Relaxed structures: Pd7AlGe2

In Pd7AlGe2, one Ge atom in 6 was replaced by Cu, Ga or As. All runs used one cell of 30 atoms, in which the atoms and the lattice relaxed.

Cu substituting for Ge in Pd7AlGe2 (I4/mmm), 1 in 6, relaxed in r2SCAN:
{"group": "Fmm2", "cell": {"a": 5.665, "b": 17.005, "c": 19.341}, "sites": [["Al", "4a", 0, 0, 0.4976], ["Al", "8c", 0, 0.1674, 0.999], ["Cu", "4a", 0, 0, 0.829], ["Ge", "4a", 0, 0, 0.1708], ["Ge", "8c", 0, 0.1627, 0.3283], ["Ge", "8c", 0, 0.1652, 0.6731], ["Pd", "4a", 0, 0, 0.9996], ["Pd", "8b", 0.25, 0.25, 0.0992], ["Pd", "8b", 0.25, 0.25, 0.2512], ["Pd", "8b", 0.25, 0.25, 0.4008], ["Pd", "8c", 0, 0.1725, 0.5003], ["Pd", "16e", 0.2487, 0.0835, 0.5943], ["Pd", "16e", 0.2491, 0.0829, 0.2488], ["Pd", "16e", 0.2499, 0.084, 0.9067]]}

Cu substituting for Ge in Pd7AlGe2 (I4/mmm), 1 in 6, relaxed in PBEsol:
{"group": "Fmm2", "cell": {"a": 5.631, "b": 16.902, "c": 19.228}, "sites": [["Al", "4a", 0, 0, 0.4978], ["Al", "8c", 0, 0.1673, 0.999], ["Cu", "4a", 0, 0, 0.8287], ["Ge", "4a", 0, 0, 0.1711], ["Ge", "8c", 0, 0.1629, 0.3282], ["Ge", "8c", 0, 0.1653, 0.6731], ["Pd", "4a", 0, 0, 0.9996], ["Pd", "8b", 0.25, 0.25, 0.0989], ["Pd", "8b", 0.25, 0.25, 0.2511], ["Pd", "8b", 0.25, 0.25, 0.401], ["Pd", "8c", 0, 0.1716, 0.5002], ["Pd", "16e", 0.2489, 0.0835, 0.5947], ["Pd", "16e", 0.2493, 0.0829, 0.249], ["Pd", "16e", 0.2496, 0.0839, 0.9062]]}

Ga substituting for Ge in Pd7AlGe2 (I4/mmm), 1 in 6, relaxed in r2SCAN:
{"group": "Fmm2", "cell": {"a": 5.663, "b": 16.997, "c": 19.442}, "sites": [["Al", "4a", 0, 0, 0.4992], ["Al", "8c", 0, 0.1675, 0.9997], ["Ga", "4a", 0, 0, 0.8288], ["Ge", "4a", 0, 0, 0.1706], ["Ge", "8c", 0, 0.165, 0.3285], ["Ge", "8c", 0, 0.166, 0.672], ["Pd", "4a", 0, 0, 0.9997], ["Pd", "8b", 0.25, 0.25, 0.0978], ["Pd", "8b", 0.25, 0.25, 0.2506], ["Pd", "8b", 0.25, 0.25, 0.4024], ["Pd", "8c", 0, 0.1698, 0.5003], ["Pd", "16e", 0.2491, 0.0833, 0.2493], ["Pd", "16e", 0.2494, 0.0838, 0.4054], ["Pd", "16e", 0.2495, 0.0835, 0.595]]}

Ga substituting for Ge in Pd7AlGe2 (I4/mmm), 1 in 6, relaxed in PBEsol:
{"group": "Fmm2", "cell": {"a": 5.63, "b": 16.897, "c": 19.323}, "sites": [["Al", "4a", 0, 0, 0.5007], ["Al", "8c", 0, 0.1674, 0.0004], ["Ga", "4a", 0, 0, 0.1714], ["Ge", "4a", 0, 0, 0.8292], ["Ge", "8c", 0, 0.165, 0.6715], ["Ge", "8c", 0, 0.166, 0.3279], ["Pd", "4a", 0, 0, 0.0002], ["Pd", "8b", 0.25, 0.25, 0.0975], ["Pd", "8b", 0.25, 0.25, 0.2494], ["Pd", "8b", 0.25, 0.25, 0.4023], ["Pd", "8c", 0, 0.1695, 0.4997], ["Pd", "16e", 0.2491, 0.0833, 0.7507], ["Pd", "16e", 0.2495, 0.0838, 0.5947], ["Pd", "16e", 0.2495, 0.0835, 0.4048]]}

As substituting for Ge in Pd7AlGe2 (I4/mmm), 1 in 6, relaxed in r2SCAN:
{"group": "Fmm2", "cell": {"a": 5.651, "b": 16.95, "c": 19.582}, "sites": [["Al", "4a", 0, 0, 0.5009], ["Al", "8c", 0, 0.1664, 0.0005], ["As", "4a", 0, 0, 0.8296], ["Ge", "4a", 0, 0, 0.171], ["Ge", "8c", 0, 0.1672, 0.6706], ["Ge", "8c", 0, 0.1673, 0.3287], ["Pd", "4a", 0, 0, 0.0005], ["Pd", "8b", 0.25, 0.25, 0.0949], ["Pd", "8b", 0.25, 0.25, 0.2496], ["Pd", "8b", 0.25, 0.25, 0.4044], ["Pd", "8c", 0, 0.1656, 0.4997], ["Pd", "16e", 0.2498, 0.0833, 0.5963], ["Pd", "16e", 0.2499, 0.0836, 0.7499], ["Pd", "16e", 0.25, 0.0833, 0.4041]]}

As substituting for Ge in Pd7AlGe2 (I4/mmm), 1 in 6, relaxed in PBEsol:
{"group": "Fmm2", "cell": {"a": 5.617, "b": 16.848, "c": 19.467}, "sites": [["Al", "4a", 0, 0, 0.5008], ["Al", "8c", 0, 0.1663, 0.0005], ["As", "4a", 0, 0, 0.8293], ["Ge", "4a", 0, 0, 0.1713], ["Ge", "8c", 0, 0.1672, 0.6708], ["Ge", "8c", 0, 0.1675, 0.3286], ["Pd", "4a", 0, 0, 0.0004], ["Pd", "8b", 0.25, 0.25, 0.0949], ["Pd", "8b", 0.25, 0.25, 0.2496], ["Pd", "8b", 0.25, 0.25, 0.4046], ["Pd", "8c", 0, 0.1654, 0.4997], ["Pd", "16e", 0.2497, 0.0835, 0.75], ["Pd", "16e", 0.2499, 0.0832, 0.9038], ["Pd", "16e", 0.2499, 0.0832, 0.5964]]}
